Relaxed structures from a DFT study of Si substituting for Ni at the coincidence interface of Pnma NiSi(010) with Ta-terminated WC-type TaN(0001)

They can include metastable forms and reference structures, such as a clean host or a free molecule. Learned potentials proposed many of the starting structures, and made any amorphous part.

A periodic cell (Ni47Si49), relaxed in r2SCAN:
96
Lattice="10.2221 0 0 0 10.034 0 0 0 11.1379" pbc="T T T"
Si 0.909 0.839 0.44
Si 0.904 4.192 0.445
Si 0.904 7.518 0.444
Si 6.026 0.839 0.459
Si 6.014 4.181 0.462
Si 6.015 7.527 0.462
Ni 2.508 2.511 1.039
Ni 7.628 2.54 1.044
Ni 2.518 5.856 1.042
Ni 2.509 9.201 1.038
Ni 7.627 9.17 1.044
Ni 7.62 5.855 1.054
Ni 5.073 2.498 1.735
Ni 10.188 2.504 1.731
Ni 5.074 5.854 1.726
Ni 10.182 5.854 1.724
Ni 5.073 9.212 1.735
Ni 10.187 9.203 1.729
Si 8.508 0.837 2.235
Si 3.453 0.839 2.316
Si 3.494 4.196 2.301
Si 8.586 4.193 2.325
Si 3.494 7.515 2.301
Si 8.586 7.516 2.325
Si 1.698 2.617 3.196
Si 1.646 5.855 3.232
Si 6.748 5.854 3.249
Si 1.698 9.094 3.196
Si 6.756 2.509 3.251
Si 6.756 9.198 3.252
Ni 5.135 0.837 3.831
Ni 0.045 4.212 3.835
Ni 5.155 4.174 3.837
Ni 0.046 7.5 3.833
Ni 5.154 7.538 3.837
Si 0.033 0.836 3.886
Ni 2.476 0.838 4.471
Ni 7.743 0.836 4.482
Ni 2.605 4.21 4.523
Ni 7.699 4.182 4.519
Ni 2.605 7.5 4.522
Ni 7.699 7.524 4.519
Si 4.181 2.5 5.093
Si 4.219 5.855 5.105
Si 9.299 5.854 5.119
Si 4.182 9.209 5.095
Si 9.312 2.607 5.186
Si 9.311 9.1 5.186
Si 6.018 0.838 6.005
Si 0.921 4.204 6.04
Si 6.014 4.177 6.034
Si 0.922 7.506 6.039
Si 6.013 7.534 6.034
Si 0.947 0.838 6.206
Ni 2.511 2.525 6.612
Ni 7.61 2.499 6.631
Ni 2.526 5.855 6.622
Ni 7.612 5.856 6.624
Ni 2.511 9.188 6.612
Ni 7.61 9.21 6.631
Ni 5.067 2.5 7.293
Ni 10.172 2.54 7.338
Ni 5.07 5.854 7.301
Ni 10.175 5.854 7.308
Ni 5.066 9.209 7.294
Ni 10.173 9.166 7.337
Si 3.463 0.839 7.883
Si 8.57 0.837 7.903
Si 3.471 4.184 7.892
Si 8.564 4.191 7.898
Si 3.473 7.528 7.89
Si 8.563 7.519 7.899
Si 1.647 2.517 8.825
Si 6.742 2.505 8.825
Si 1.641 5.855 8.817
Si 6.744 5.853 8.822
Si 1.648 9.192 8.823
Si 6.742 9.203 8.825
Ni 0.037 0.838 9.402
Ni 5.146 0.839 9.404
Ni 0.035 4.195 9.401
Ni 5.149 4.179 9.404
Ni 0.035 7.516 9.4
Ni 5.149 7.529 9.404
Ni 2.599 0.836 10.081
Ni 7.705 0.836 10.094
Ni 2.598 4.184 10.085
Ni 7.698 4.18 10.087
Ni 2.598 7.526 10.083
Ni 7.697 7.526 10.087
Si 4.201 2.509 10.674
Si 9.312 2.52 10.661
Si 4.195 5.854 10.664
Si 9.3 5.855 10.671
Si 4.202 9.2 10.673
Si 9.311 9.187 10.66

A periodic cell (N57Ni71Si73Ta76), relaxed in r2SCAN with the first 58 atoms held:
277
Lattice="5.1101 5.5699 0 -15.3303 11.1397 0 -0.7997 1.3897 23.2833" pbc="T T T"
Ni -5.706 10.782 0.133
Si 3.203 4.311 0.188
Ni 1.537 6.147 0.25
Si -11.714 9.911 0.244
Ni -13.407 11.469 0.21
Si -9.02 13.521 0.212
Ni -1.057 0.913 0.331
Si 0.641 2.353 0.281
Si -1.726 4.547 0.31
Si -9.802 7.371 0.289
Si -7.123 8.72 0.261
Ni -8.191 11.133 0.304
Ni -10.764 12.067 0.304
Ni -5.947 6.6 0.428
Ni -0.877 6.773 0.406
Si -4.217 8.342 0.368
Si -1.801 9.191 0.352
Ni -3.2 11.145 0.428
Ni -3.438 6.082 0.469
Si 0.846 8.458 0.471
N -1.903 2.437 19.924
N 2.139 5.364 19.903
N 0.242 7.666 19.917
N -12.416 11.509 19.925
N -9.488 11.824 19.906
N -6.497 12.125 19.926
N -14.309 13.854 19.919
N -11.359 14.149 19.904
N -8.415 14.457 19.9
N -10.294 16.795 19.917
N -3.801 4.75 19.964
N -0.84 5.051 19.951
N -5.695 7.109 19.98
N -2.747 7.384 19.996
N -10.554 9.184 19.959
N -7.588 9.476 19.951
N -4.634 9.766 19.971
N -1.7 10.045 20.001
N -3.565 12.411 19.983
Ta 1.862 7.042 21.324
Ta -7.904 11.197 21.326
Ta -9.766 13.466 21.331
Ta -0.34 1.745 21.382
Ta 0.819 4.392 21.363
Ta -4.139 6.348 21.449
Ta -1.116 6.737 21.421
Ta -5.986 8.781 21.414
Ta -0.087 9.301 21.376
Ta -4.951 11.445 21.409
Ta -12.706 13.131 21.354
Ta -6.839 13.784 21.362
Ta -11.604 15.769 21.408
Ta -8.736 16.132 21.385
Ta -2.147 4.115 21.474
Ta -7.13 6.185 21.466
Ta -8.928 8.512 21.467
Ta -3.072 9.076 21.471
Ta -10.824 10.837 21.452
Ni -10.8 14.224 1.747
Si -7.145 12.468 1.819
Si -12.504 12.714 1.827
Si -9.955 16.375 1.752
Ni -0.778 3.15 1.949
Ni 1.779 3.719 1.895
Si 0.143 5.345 1.931
Si -9.845 10.756 1.923
Ni -8.217 14.827 1.862
Si 2.618 7.219 1.951
Ni -10.766 8.623 1.973
Ni -3.253 3.903 2.142
Si -4.981 5.388 2.105
Si -7.457 6.965 2.124
Ni -5.753 8.615 2.125
Si -2.363 7.162 2.155
Ni -0.658 8.706 2.222
Ni -8.222 9.211 2.2
Si -4.847 10.799 2.187
Ni -3.191 9.311 2.259
Ni -0.76 0.946 3.453
Si 0.932 2.443 3.545
Si 3.488 4.322 3.45
Ni -13.492 11.403 3.507
Ni -10.904 12.103 3.495
Si -9.216 13.605 3.505
Ni 1.796 5.874 3.619
Si -11.786 9.904 3.574
Ni -8.349 11.419 3.639
Si -1.602 4.42 3.7
Ni -0.739 6.579 3.745
Si -9.289 7.994 3.736
Ni -3.32 5.893 3.812
Si 0.949 8.087 3.776
Si -6.69 9.863 3.807
Ni -5.848 12.073 3.768
Ni -5.873 6.549 3.879
Si -4.215 8.07 3.86
Si -1.597 9.943 3.866
Ni -3.311 11.398 3.863
Si -10.002 16.401 5.138
Ni -0.61 3.089 5.238
Ni 1.935 3.739 5.209
Si 2.823 7.153 5.233
Si -10.018 10.836 5.235
Si -12.529 12.688 5.158
Ni -10.863 14.217 5.153
Ni -8.318 14.886 5.218
Si 0.268 5.273 5.326
Ni -10.899 8.642 5.334
Si -7.477 12.707 5.318
Ni -3.181 3.775 5.407
Si -2.324 7.167 5.443
Ni -8.35 9.299 5.382
Si -4.896 5.271 5.503
Si -7.477 7.123 5.52
Ni -0.631 8.665 5.492
Ni -3.219 9.317 5.521
Si -4.935 10.81 5.489
Ni -5.79 8.64 5.562
Ni -0.691 0.98 6.819
Ni -13.505 11.439 6.833
Si 0.972 2.505 6.912
Ni 1.914 5.869 6.912
Ni -8.491 11.438 6.949
Ni -10.989 12.117 6.895
Si -9.323 13.659 6.886
Si -11.794 15.437 6.88
Si -1.5 4.382 6.957
Ni -0.65 6.567 7.032
Si -11.826 9.911 6.969
Ni -3.245 5.846 7.076
Si -9.382 8.017 7.05
Si 1.045 8.058 7.098
Ni -5.953 12.106 7.096
Ni -5.858 6.531 7.192
Si -4.178 8.068 7.223
Si -6.849 9.904 7.168
Si -1.594 9.884 7.234
Ni -3.326 11.377 7.155
Ni -8.347 14.955 8.54
Si -10.026 16.46 8.455
Ni -0.51 3.197 8.609
Ni 1.985 3.715 8.573
Si 0.423 5.332 8.644
Si -2.263 7.136 8.643
Si 2.994 7.071 8.578
Si -10.05 10.905 8.614
Si -12.558 12.649 8.568
Si -7.665 12.747 8.632
Ni -10.856 14.219 8.598
Ni -3.014 3.77 8.664
Ni -8.476 9.209 8.692
Si -4.805 5.264 8.795
Si -7.537 7.115 8.826
Ni -5.856 8.647 8.809
Ni -11.038 8.651 8.79
Si -4.972 10.895 8.76
Ni -0.448 8.599 8.852
Ni -3.214 9.312 8.901
Ni -13.671 11.501 10.194
Ni -3.156 5.724 10.376
Ni 2.202 5.658 10.367
Ni -5.864 6.57 10.418
Ni -11.113 12.155 10.363
Si 0.817 2.645 10.486
Si -1.15 4.639 10.483
Si -9.771 7.667 10.502
Si -12.068 9.958 10.52
Ni -6.493 11.965 10.514
Si -12.092 14.581 10.498
Si -9.504 14.736 10.496
Ni -1.781 2.457 10.634
Si 4.453 6.001 10.582
Si 0.168 6.775 10.57
Si -4.202 7.961 10.577
Si -7.316 9.7 10.613
Si -1.435 10.021 10.635
Ni -3.206 11.508 10.568
Si -8.821 12.174 10.646
Si -3.888 3.48 10.699
Ni -1.95 7.851 10.742
Ni -9.73 9.943 10.701
Ni -5.043 9.972 10.761
Ta -12.73 13.171 12.63
Ta 0.713 4.393 12.654
Ta 1.776 7.021 12.694
Ta -3.064 9.14 12.748
Ta -13.786 10.518 12.697
Ta -9.744 13.476 12.731
Ta -6.703 13.8 12.66
Ta -11.661 15.826 12.725
Ta -0.361 1.75 12.78
Ta -2.288 4.079 12.787
Ta -7.018 6.112 12.787
Ta -4.103 6.413 12.759
Ta -1.19 6.637 12.789
Ta -8.815 8.507 12.773
Ta -5.956 8.745 12.767
Ta -0.135 9.318 12.813
Ta -10.797 10.907 12.768
Ta -7.827 11.16 12.782
Ta -4.896 11.479 12.769
N -1.946 2.409 14.197
N 1.02 2.729 14.158
N -3.853 4.755 14.241
N -0.872 5.025 14.216
N 2.086 5.353 14.158
N -8.632 6.829 14.235
N -5.685 7.104 14.244
N -2.771 7.41 14.211
N 0.191 7.663 14.213
N -10.503 9.184 14.179
N -7.531 9.471 14.234
N -4.635 9.771 14.216
N -1.692 10.049 14.248
N -12.422 11.508 14.162
N -9.434 11.816 14.214
N -6.472 12.127 14.202
N -11.362 14.15 14.153
N -8.354 14.453 14.165
N -10.27 16.785 14.181
Ta -0.328 1.736 15.616
Ta -2.222 4.07 15.645
Ta 0.745 4.371 15.594
Ta -1.149 6.708 15.648
Ta 1.816 7.004 15.612
Ta -8.918 8.494 15.643
Ta -10.807 10.837 15.62
Ta -7.84 11.137 15.636
Ta -4.888 11.426 15.648
Ta -12.699 13.175 15.582
Ta -9.732 13.477 15.605
Ta -6.765 13.777 15.601
Ta -11.626 15.81 15.599
Ta -8.66 16.11 15.598
Ta -7.051 6.14 15.671
Ta -4.099 6.423 15.659
Ta -5.967 8.781 15.657
Ta -3.026 9.065 15.656
Ta -0.072 9.348 15.662
N 2.097 5.348 17.043
N -12.424 11.517 17.044
N -14.305 13.86 17.042
N -11.352 14.152 17.034
N -8.385 14.455 17.041
N -10.272 16.786 17.046
N -1.937 2.42 17.063
N -3.825 4.761 17.098
N -0.864 5.053 17.077
N -5.701 7.113 17.109
N -2.752 7.402 17.103
N 0.208 7.69 17.08
N -10.539 9.179 17.066
N -7.577 9.469 17.086
N -4.621 9.757 17.099
N -1.676 10.042 17.111
N -9.464 11.814 17.057
N -6.498 12.117 17.068
N -3.544 12.403 17.101
Ta -0.325 1.743 18.495
Ta -2.206 4.081 18.535
Ta 0.755 4.376 18.496
Ta -1.136 6.714 18.533
Ta 1.832 7.013 18.49
Ta -8.933 8.496 18.54
Ta -5.976 8.779 18.543
Ta -0.06 9.352 18.535
Ta -10.82 10.834 18.514
Ta -7.858 11.132 18.501
Ta -4.899 11.425 18.534
Ta -12.701 13.176 18.482
Ta -9.746 13.476 18.478
Ta -6.782 13.776 18.502
Ta -11.624 15.813 18.49
Ta -8.665 16.11 18.492
Ta -7.054 6.138 18.562
Ta -4.094 6.422 18.556
Ta -3.019 9.064 18.561

A periodic cell (N57Ni71Si73Ta76), relaxed in r2SCAN with the first 58 atoms held:
277
Lattice="5.1101 5.5699 0 -15.3303 11.1397 0 -0.7997 1.3897 23.2833" pbc="T T T"
Ni -5.706 10.782 0.133
Si 3.203 4.311 0.188
Ni 1.537 6.147 0.25
Si -11.714 9.911 0.244
Ni -13.407 11.469 0.21
Si -9.02 13.521 0.212
Ni -1.057 0.913 0.331
Si 0.641 2.353 0.281
Si -1.726 4.547 0.31
Si -9.802 7.371 0.289
Si -7.123 8.72 0.261
Ni -8.191 11.133 0.304
Ni -10.764 12.067 0.304
Ni -5.947 6.6 0.428
Ni -0.877 6.773 0.406
Si -4.217 8.342 0.368
Si -1.801 9.191 0.352
Ni -3.2 11.145 0.428
Ni -3.438 6.082 0.469
Si 0.846 8.458 0.471
N -1.903 2.437 19.924
N 2.139 5.364 19.903
N 0.242 7.666 19.917
N -12.416 11.509 19.925
N -9.488 11.824 19.906
N -6.497 12.125 19.926
N -14.309 13.854 19.919
N -11.359 14.149 19.904
N -8.415 14.457 19.9
N -10.294 16.795 19.917
N -3.801 4.75 19.964
N -0.84 5.051 19.951
N -5.695 7.109 19.98
N -2.747 7.384 19.996
N -10.554 9.184 19.959
N -7.588 9.476 19.951
N -4.634 9.766 19.971
N -1.7 10.045 20.001
N -3.565 12.411 19.983
Ta 1.862 7.042 21.324
Ta -7.904 11.197 21.326
Ta -9.766 13.466 21.331
Ta -0.34 1.745 21.382
Ta 0.819 4.392 21.363
Ta -4.139 6.348 21.449
Ta -1.116 6.737 21.421
Ta -5.986 8.781 21.414
Ta -0.087 9.301 21.376
Ta -4.951 11.445 21.409
Ta -12.706 13.131 21.354
Ta -6.839 13.784 21.362
Ta -11.604 15.769 21.408
Ta -8.736 16.132 21.385
Ta -2.147 4.115 21.474
Ta -7.13 6.185 21.466
Ta -8.928 8.512 21.467
Ta -3.072 9.076 21.471
Ta -10.824 10.837 21.452
Ni -10.79 14.229 1.747
Si -7.117 12.46 1.805
Si -12.496 12.722 1.821
Si -9.949 16.38 1.756
Ni -0.772 3.151 1.946
Ni 1.784 3.725 1.894
Si 0.145 5.348 1.937
Si 2.625 7.22 1.948
Si -9.835 10.756 1.919
Ni -8.208 14.829 1.857
Ni -10.755 8.624 1.971
Ni -3.247 3.898 2.141
Si -4.981 5.38 2.1
Si -7.45 6.961 2.124
Ni -5.745 8.607 2.127
Si -2.349 7.158 2.156
Ni -0.651 8.7 2.226
Ni -8.211 9.211 2.201
Si -4.838 10.792 2.184
Ni -3.183 9.305 2.255
Si 3.507 4.328 3.447
Ni -0.745 0.954 3.462
Si 0.944 2.451 3.546
Ni -13.474 11.411 3.499
Ni -10.886 12.109 3.488
Si -9.197 13.608 3.5
Ni 1.811 5.875 3.617
Si -11.769 9.912 3.567
Ni -8.329 11.421 3.629
Si -1.591 4.409 3.705
Si -9.272 7.987 3.732
Ni -3.314 5.885 3.795
Ni -0.73 6.573 3.764
Si 0.962 8.083 3.781
Si -6.675 9.857 3.807
Ni -5.83 12.067 3.765
Ni -5.864 6.54 3.878
Si -4.206 8.062 3.858
Si -1.593 9.936 3.868
Ni -3.301 11.39 3.862
Si -12.504 12.699 5.146
Ni -10.836 14.226 5.15
Si -9.97 16.408 5.133
Ni 1.961 3.748 5.206
Si 2.846 7.152 5.236
Si -9.988 10.839 5.223
Ni -8.29 14.895 5.208
Ni -0.585 3.093 5.26
Si 0.287 5.264 5.324
Ni -10.874 8.645 5.324
Si -7.449 12.71 5.307
Ni -3.164 3.771 5.411
Si -2.341 7.153 5.44
Ni -8.328 9.294 5.373
Si -4.88 5.261 5.502
Si -7.458 7.11 5.52
Ni -0.63 8.657 5.485
Ni -3.213 9.302 5.531
Si -4.919 10.798 5.485
Ni -5.774 8.626 5.563
Ni -0.626 0.997 6.811
Ni -13.467 11.465 6.834
Si 1.032 2.547 6.949
Ni 1.932 5.868 6.915
Si -11.789 9.93 6.949
Ni -8.455 11.442 6.938
Ni -10.949 12.13 6.88
Si -9.278 13.663 6.873
Si -11.775 15.45 6.881
Si -1.497 4.377 6.982
Ni -0.662 6.57 6.98
Si -9.351 8.01 7.038
Ni -3.24 5.833 7.105
Si 1.041 8.061 7.102
Ni -5.923 12.097 7.087
Ni -5.843 6.505 7.199
Si -4.151 8.033 7.236
Si -6.823 9.896 7.164
Si -1.599 9.871 7.224
Ni -3.315 11.369 7.156
Si 3.04 7.149 8.47
Si -12.495 12.678 8.543
Ni -8.29 14.965 8.515
Si -9.988 16.46 8.461
Ni -0.468 3.216 8.637
Si 0.366 5.372 8.599
Si -10.006 10.899 8.592
Si -7.622 12.755 8.62
Ni -10.8 14.234 8.571
Ni -3.022 3.749 8.712
Ni 2.028 3.794 8.673
Si -2.21 7.029 8.724
Ni -10.986 8.652 8.749
Ni -8.442 9.201 8.681
Si -4.81 5.224 8.819
Si -7.518 7.099 8.834
Ni -5.831 8.626 8.806
Ni -0.5 8.577 8.802
Si -4.95 10.876 8.757
Ni -3.203 9.284 8.905
Ni -13.544 11.516 10.176
Si 2.158 5.539 10.424
Ni -3.204 5.645 10.428
Ni -5.864 6.539 10.438
Ni -11.049 12.132 10.356
Si 0.858 2.639 10.508
Si -1.147 4.635 10.516
Ni 0.133 6.551 10.541
Si -9.751 7.682 10.496
Si -12.005 9.918 10.506
Ni -6.456 11.959 10.505
Si -11.918 14.399 10.523
Si -9.379 14.712 10.473
Ni -1.817 2.336 10.598
Si -4.215 7.944 10.591
Si -7.297 9.694 10.612
Si -1.454 9.994 10.623
Ni -3.208 11.502 10.573
Si -8.761 12.188 10.644
Si -10.678 17.125 10.62
Si 1.079 8.736 10.66
Ni -9.677 9.96 10.689
Ni -2 7.843 10.776
Ni -5.038 9.964 10.761
Ta -12.746 13.176 12.637
Ta 0.662 4.385 12.681
Ta 1.757 6.989 12.723
Ta -13.801 10.531 12.693
Ta -9.76 13.487 12.715
Ta -6.718 13.8 12.657
Ta -11.677 15.829 12.71
Ta -0.394 1.755 12.8
Ta -2.328 4.057 12.758
Ta -7.03 6.115 12.789
Ta -4.107 6.421 12.778
Ta -1.209 6.631 12.785
Ta -8.819 8.51 12.774
Ta -5.962 8.747 12.772
Ta -3.071 9.152 12.755
Ta -0.137 9.337 12.793
Ta -10.803 10.901 12.762
Ta -7.831 11.157 12.784
Ta -4.904 11.481 12.768
N -11.377 14.153 14.149
N -1.972 2.401 14.205
N 0.995 2.722 14.176
N -3.865 4.76 14.242
N -0.903 5.025 14.207
N 2.069 5.344 14.171
N -8.64 6.832 14.236
N -5.693 7.106 14.249
N -2.777 7.413 14.217
N 0.174 7.665 14.202
N -10.513 9.187 14.175
N -7.538 9.473 14.238
N -4.643 9.774 14.222
N -1.702 10.051 14.25
N -12.43 11.509 14.159
N -9.443 11.819 14.206
N -6.478 12.127 14.204
N -8.368 14.455 14.155
N -10.288 16.784 14.183
Ta -0.342 1.732 15.624
Ta -2.236 4.07 15.641
Ta 0.731 4.368 15.602
Ta -1.159 6.709 15.646
Ta 1.802 7.003 15.619
Ta -8.926 8.496 15.644
Ta -10.815 10.839 15.616
Ta -7.847 11.14 15.635
Ta -4.895 11.429 15.649
Ta -12.71 13.173 15.585
Ta -9.741 13.477 15.6
Ta -6.773 13.779 15.599
Ta -11.637 15.806 15.601
Ta -8.669 16.109 15.596
Ta -7.058 6.143 15.672
Ta -4.108 6.425 15.664
Ta -5.975 8.784 15.66
Ta -3.033 9.068 15.66
Ta -0.081 9.349 15.658
N 2.089 5.346 17.046
N -12.43 11.516 17.043
N -14.313 13.858 17.046
N -11.358 14.151 17.034
N -8.392 14.455 17.039
N -10.28 16.783 17.048
N -1.946 2.421 17.065
N -3.832 4.76 17.098
N -0.873 5.052 17.075
N -5.707 7.114 17.111
N -2.758 7.404 17.105
N 0.199 7.692 17.079
N -10.545 9.181 17.064
N -7.583 9.47 17.087
N -4.627 9.759 17.101
N -1.68 10.043 17.112
N -9.47 11.815 17.054
N -6.504 12.119 17.067
N -3.55 12.405 17.102
Ta -0.329 1.742 18.497
Ta -2.211 4.081 18.535
Ta 0.75 4.375 18.498
Ta -1.14 6.714 18.533
Ta 1.827 7.013 18.492
Ta -8.936 8.497 18.54
Ta -5.979 8.78 18.544
Ta -0.064 9.352 18.535
Ta -10.823 10.834 18.513
Ta -7.861 11.133 18.501
Ta -4.902 11.426 18.535
Ta -12.705 13.175 18.483
Ta -9.749 13.476 18.477
Ta -6.785 13.777 18.502
Ta -11.628 15.812 18.491
Ta -8.669 16.11 18.492
Ta -7.057 6.139 18.563
Ta -4.098 6.423 18.557
Ta -3.022 9.064 18.562

A periodic cell (N57Ni71Si73Ta76), relaxed in r2SCAN with the first 58 atoms held:
277
Lattice="5.1101 5.5699 0 -15.3303 11.1397 0 -0.7997 1.3897 23.2833" pbc="T T T"
Ni -5.706 10.782 0.133
Si 3.203 4.311 0.188
Ni 1.537 6.147 0.25
Si -11.714 9.911 0.244
Ni -13.407 11.469 0.21
Si -9.02 13.521 0.212
Ni -1.057 0.913 0.331
Si 0.641 2.353 0.281
Si -1.726 4.547 0.31
Si -9.802 7.371 0.289
Si -7.123 8.72 0.261
Ni -8.191 11.133 0.304
Ni -10.764 12.067 0.304
Ni -5.947 6.6 0.428
Ni -0.877 6.773 0.406
Si -4.217 8.342 0.368
Si -1.801 9.191 0.352
Ni -3.2 11.145 0.428
Ni -3.438 6.082 0.469
Si 0.846 8.458 0.471
N -1.903 2.437 19.924
N 2.139 5.364 19.903
N 0.242 7.666 19.917
N -12.416 11.509 19.925
N -9.488 11.824 19.906
N -6.497 12.125 19.926
N -14.309 13.854 19.919
N -11.359 14.149 19.904
N -8.415 14.457 19.9
N -10.294 16.795 19.917
N -3.801 4.75 19.964
N -0.84 5.051 19.951
N -5.695 7.109 19.98
N -2.747 7.384 19.996
N -10.554 9.184 19.959
N -7.588 9.476 19.951
N -4.634 9.766 19.971
N -1.7 10.045 20.001
N -3.565 12.411 19.983
Ta 1.862 7.042 21.324
Ta -7.904 11.197 21.326
Ta -9.766 13.466 21.331
Ta -0.34 1.745 21.382
Ta 0.819 4.392 21.363
Ta -4.139 6.348 21.449
Ta -1.116 6.737 21.421
Ta -5.986 8.781 21.414
Ta -0.087 9.301 21.376
Ta -4.951 11.445 21.409
Ta -12.706 13.131 21.354
Ta -6.839 13.784 21.362
Ta -11.604 15.769 21.408
Ta -8.736 16.132 21.385
Ta -2.147 4.115 21.474
Ta -7.13 6.185 21.466
Ta -8.928 8.512 21.467
Ta -3.072 9.076 21.471
Ta -10.824 10.837 21.452
Ni -10.808 14.224 1.748
Si -9.962 16.374 1.749
Si -7.161 12.473 1.823
Si -12.512 12.715 1.826
Ni -0.784 3.151 1.945
Ni 1.771 3.717 1.896
Si 0.137 5.346 1.935
Si -9.852 10.755 1.921
Ni -8.223 14.826 1.861
Si 2.612 7.219 1.952
Ni -10.774 8.621 1.972
Ni -3.257 3.903 2.143
Si -4.982 5.389 2.106
Si -7.461 6.966 2.122
Ni -5.758 8.615 2.126
Si -2.363 7.163 2.156
Ni -0.66 8.708 2.225
Ni -8.231 9.21 2.194
Si -4.852 10.799 2.187
Ni -3.193 9.312 2.26
Si 3.475 4.319 3.45
Ni -0.772 0.945 3.451
Si 0.914 2.441 3.544
Ni -13.506 11.399 3.502
Ni -10.917 12.102 3.49
Si -9.229 13.603 3.501
Ni 1.783 5.872 3.622
Si -11.799 9.903 3.571
Ni -8.363 11.417 3.637
Si -1.607 4.416 3.701
Si -9.298 7.997 3.734
Ni -3.323 5.896 3.811
Ni -0.746 6.578 3.756
Si 0.94 8.092 3.783
Si -6.702 9.866 3.8
Ni -5.859 12.076 3.764
Ni -5.879 6.551 3.88
Si -4.221 8.07 3.859
Si -1.6 9.948 3.869
Ni -3.318 11.403 3.858
Ni -10.879 14.209 5.148
Si -10.023 16.396 5.135
Ni 1.919 3.726 5.204
Si 2.813 7.158 5.222
Si -10.038 10.835 5.232
Si -12.543 12.672 5.155
Ni -8.337 14.882 5.216
Ni -0.629 3.088 5.258
Si 0.246 5.257 5.332
Ni -10.916 8.642 5.328
Si -7.496 12.708 5.313
Ni -3.185 3.784 5.413
Ni -8.365 9.308 5.378
Si -4.893 5.288 5.512
Si -7.49 7.138 5.511
Si -2.333 7.166 5.452
Ni -0.637 8.674 5.499
Ni -3.232 9.326 5.516
Si -4.95 10.816 5.483
Ni -5.801 8.648 5.556
Ni -0.719 0.964 6.831
Ni -13.532 11.417 6.832
Si 0.965 2.462 6.889
Ni 1.908 5.865 6.885
Ni -8.511 11.443 6.945
Ni -11.008 12.105 6.89
Si -9.348 13.662 6.888
Si -11.8 15.423 6.876
Si -1.555 4.346 7.025
Ni -0.636 6.564 7.022
Si -9.407 8.032 7.044
Si -11.853 9.896 6.972
Ni -3.259 5.865 7.116
Si 1.045 8.104 7.123
Ni -3.351 11.401 7.145
Ni -5.975 12.117 7.087
Ni -5.865 6.566 7.192
Si -4.184 8.09 7.229
Si -6.86 9.917 7.159
Si -1.633 9.942 7.182
Ni 1.99 3.66 8.534
Si 0.414 5.21 8.521
Si -10.067 16.446 8.48
Ni -0.522 3.08 8.614
Si 2.91 7.051 8.57
Si -2.184 7.194 8.602
Si -10.075 10.908 8.615
Si -12.57 12.598 8.577
Si -7.694 12.748 8.627
Ni -10.874 14.189 8.61
Ni -8.379 14.954 8.557
Ni -8.495 9.23 8.672
Si -4.982 10.919 8.748
Ni -3.11 3.829 8.83
Si -4.849 5.317 8.838
Si -7.579 7.133 8.826
Ni -11.068 8.65 8.797
Ni -5.88 8.669 8.816
Ni -0.532 8.718 8.766
Ni -3.224 9.333 8.907
Ni -0.408 6.485 10.089
Ni -13.709 11.459 10.216
Ni 2.036 5.659 10.368
Ni -5.94 6.61 10.426
Ni -11.134 12.131 10.377
Si 0.915 2.535 10.465
Si -2.789 5.623 10.537
Si -9.804 7.671 10.515
Si -12.082 9.938 10.533
Ni -6.55 12.018 10.517
Si -12.135 14.635 10.489
Si -9.571 14.752 10.523
Ni -1.955 2.414 10.607
Si -0.736 4.349 10.618
Si 4.319 6.006 10.559
Si -4.36 8.064 10.617
Si 0.844 8.325 10.634
Si -7.361 9.716 10.605
Si -1.435 10.034 10.64
Ni -3.244 11.523 10.578
Ni -9.744 9.94 10.7
Si -8.859 12.181 10.651
Ni -2.181 7.879 10.758
Ni -5.129 10.063 10.765
Ta -12.715 13.152 12.633
Ta -2.291 4.079 12.732
Ta 0.768 4.349 12.698
Ta -4.07 6.422 12.732
Ta -1.12 6.657 12.735
Ta 1.794 6.985 12.717
Ta -13.755 10.496 12.712
Ta -6.703 13.799 12.677
Ta -11.639 15.808 12.722
Ta -0.36 1.733 12.752
Ta -7.017 6.124 12.787
Ta -8.818 8.508 12.777
Ta -5.968 8.755 12.775
Ta -3.057 9.168 12.753
Ta -0.121 9.329 12.808
Ta -10.783 10.902 12.777
Ta -7.824 11.161 12.783
Ta -4.898 11.495 12.785
Ta -9.735 13.466 12.752
N -1.941 2.402 14.183
N 1.032 2.708 14.176
N -3.836 4.763 14.222
N -0.87 5.026 14.186
N 2.111 5.342 14.185
N -8.626 6.832 14.242
N -5.677 7.11 14.235
N -2.745 7.41 14.195
N 0.208 7.667 14.206
N -10.498 9.181 14.19
N -7.53 9.475 14.239
N -4.63 9.775 14.222
N -1.686 10.056 14.249
N -12.412 11.501 14.174
N -9.427 11.81 14.226
N -6.472 12.127 14.212
N -11.351 14.139 14.162
N -8.345 14.444 14.183
N -10.258 16.777 14.173
Ta -0.322 1.731 15.608
Ta -2.212 4.071 15.625
Ta 0.75 4.366 15.603
Ta -4.086 6.425 15.643
Ta -1.139 6.707 15.628
Ta 1.824 7.004 15.613
Ta -8.912 8.493 15.649
Ta -10.802 10.833 15.628
Ta -7.835 11.135 15.642
Ta -12.694 13.169 15.589
Ta -9.727 13.472 15.615
Ta -6.76 13.774 15.612
Ta -11.619 15.804 15.601
Ta -8.654 16.106 15.604
Ta -7.042 6.142 15.67
Ta -5.959 8.781 15.658
Ta -3.016 9.066 15.654
Ta -0.062 9.351 15.652
Ta -4.881 11.425 15.655
N 2.102 5.347 17.046
N -12.42 11.514 17.05
N -14.303 13.855 17.044
N -11.348 14.15 17.04
N -8.381 14.452 17.049
N -10.269 16.785 17.047
N -1.932 2.422 17.058
N -3.818 4.763 17.089
N -0.862 5.054 17.067
N -5.693 7.112 17.106
N -2.745 7.401 17.095
N 0.213 7.691 17.073
N -10.534 9.177 17.073
N -7.572 9.467 17.09
N -4.615 9.756 17.101
N -1.667 10.042 17.108
N -9.46 11.811 17.064
N -6.494 12.114 17.074
N -3.538 12.402 17.104
Ta -0.324 1.743 18.493
Ta -2.203 4.082 18.528
Ta 0.756 4.376 18.496
Ta -1.133 6.714 18.526
Ta 1.834 7.014 18.489
Ta -8.93 8.495 18.542
Ta -5.972 8.777 18.543
Ta -0.055 9.352 18.53
Ta -10.819 10.833 18.518
Ta -7.855 11.131 18.505
Ta -4.895 11.423 18.536
Ta -12.7 13.175 18.484
Ta -9.745 13.475 18.482
Ta -6.78 13.775 18.506
Ta -11.622 15.813 18.491
Ta -8.664 16.11 18.495
Ta -7.05 6.137 18.561
Ta -4.09 6.422 18.55
Ta -3.015 9.063 18.559
